Relaxed structures: Fm-3m Cu(111) on P63/mmc Co(0001)

1 cell of Cu(111) on 1 of Co(0001), with [1-10] along [11-20]; the film is strained by −2.3% and −2.3% in the plane and +1.6% along its normal. The learned potential PET-MAD placed the film on the substrate, for up to three pairs of terminations. DFT then relaxed up to 6 Å on each side of the interface, with the rest of the substrate held and the rest of the film rigid, and the same atoms of each slab alone.

The interface (Co6Cu6), relaxed in r2SCAN+rVV10:
12
Lattice="2.4663 0 0 -1.2331 2.1358 0 0 0 35.84" pbc="T T F"
Co 0 1.424 6.747
Co 1.233 0.712 8.749
Co 0 1.424 10.75
Co 1.238 0.709 12.709
Co -0.005 1.427 14.763
Co 1.234 0.712 16.705
Cu -1.225 2.134 18.799
Cu 0.009 1.422 20.872
Cu 1.234 0.716 22.95
Cu 2.458 0.009 25.027
Cu -0.012 1.426 27.085
Cu 1.221 0.714 29.147

The slab of P63/mmc Co(0001) alone (Co6), relaxed in r2SCAN+rVV10:
6
Lattice="2.4663 0 0 -1.2331 2.1358 0 0 0 23.04" pbc="T T F"
Co 0 1.424 6.517
Co 1.233 0.712 8.518
Co 0 1.424 10.519
Co 1.245 0.705 12.492
Co -0.018 1.434 14.557
Co 1.228 0.715 16.48

The strained slab of Fm-3m Cu(111) alone (Cu6), relaxed in r2SCAN+rVV10:
6
Lattice="2.4663 0 0 -1.2331 2.1358 0 0 0 24" pbc="T T F"
Cu -1.204 2.126 6.816
Cu 0.03 1.413 8.881
Cu 1.244 0.711 10.957
Cu 0.002 0.005 13.029
Cu -0.003 1.421 15.087
Cu 1.231 0.71 17.149
